Relaxed point defects in NiPdSi2 (P21/m)

Each is one defect in a periodic cell, named by the atoms that it adds and removes. Nearby atoms may have rearranged, and its site needn't be the most stable one. Unless it was free, the lattice is the bulk crystal's, which may come from another functional.

One interstitial Cl atom (ClNi16Pd16Si32), relaxed in r2SCAN with the lattice free:
65
Lattice="-5.3237 -6.8594 -5.9702 5.3236 -6.8594 5.9702 -5.4498 6.8594 5.9783" pbc="T T T"
Ni -5.323 -6.131 -4.152
Si -3.728 -7.735 -3.464
Si -3.83 -4.35 -3.545
Ni -5.491 -4.493 -1.973
Pd -2.646 -4.468 -1.344
Pd -2.672 -7.753 -1.225
Cl -4.275 -2.574 -0.768
Si -4.493 -6.096 -0.586
Si -6.219 -4.571 0.348
Si -6.219 -0.576 0.348
Si -0.94 -4.233 0.423
Si -0.94 -0.914 0.423
Si -0.844 -11.216 0.504
Si -0.844 -7.651 0.504
Pd -2.663 -9.433 1.115
Pd -2.702 -6.055 1.098
Pd -8.077 0.82 1.133
Pd -2.702 0.908 1.098
Pd -8.089 -2.574 1.224
Pd -2.643 -2.574 1.269
Si -5.589 -2.574 1.418
Ni 0.014 -9.433 1.812
Ni -5.377 -6.248 1.767
Ni 0 -5.876 1.818
Ni 0.007 -2.574 1.823
Ni -5.377 1.1 1.767
Si 1.494 -7.657 2.425
Si -3.794 -7.809 2.507
Si -3.934 -4.608 2.532
Si 1.595 -4.272 2.507
Si -3.934 -0.539 2.532
Si -3.794 2.662 2.507
Ni -4.331 -2.574 3.262
Si -1.612 -9.433 3.378
Si -1.672 -5.94 3.378
Si -1.661 -2.574 3.414
Si -6.94 0.827 3.379
Si -1.672 0.792 3.378
Si -6.782 -2.574 3.543
Ni -0.168 -7.514 3.997
Ni -0.094 -4.231 4.03
Ni -0.094 -0.916 4.03
Ni -5.445 2.718 4.109
Ni -5.485 -4.474 4.304
Ni -5.484 -0.674 4.304
Pd 2.678 -7.539 4.627
Pd 2.651 -4.254 4.745
Pd -2.74 -7.752 4.755
Pd -2.793 -4.274 4.766
Pd -2.793 -0.874 4.766
Pd -2.74 2.605 4.755
Si 0.83 -5.911 5.384
Si 0.829 -2.574 5.433
Si -4.605 -6.163 5.544
Si -4.605 1.015 5.544
Si -4.54 4.286 5.547
Si -4.662 -2.574 5.564
Si -0.955 -4.202 6.311
Si -0.955 -0.945 6.311
Pd -2.795 -2.574 7.1
Pd -2.753 0.892 7.103
Ni -0.07 -2.574 7.742
Si -1.732 -2.574 9.342
Si -1.616 0.885 9.349
Ni -0.122 -1.006 10.079
